Relaxed crystal structures

FeCo5 (P-3m1), relaxed in r2SCAN:
{"group": "P-3m1", "cell": {"a": 3.972, "c": 4.878}, "sites": [["Fe", "1a", 0, 0, 0], ["Co", "1b", 0, 0, 0.5], ["Co", "2d", "1/3", "2/3", 0.6614], ["Co", "2d", "1/3", "2/3", 0.1655]]}
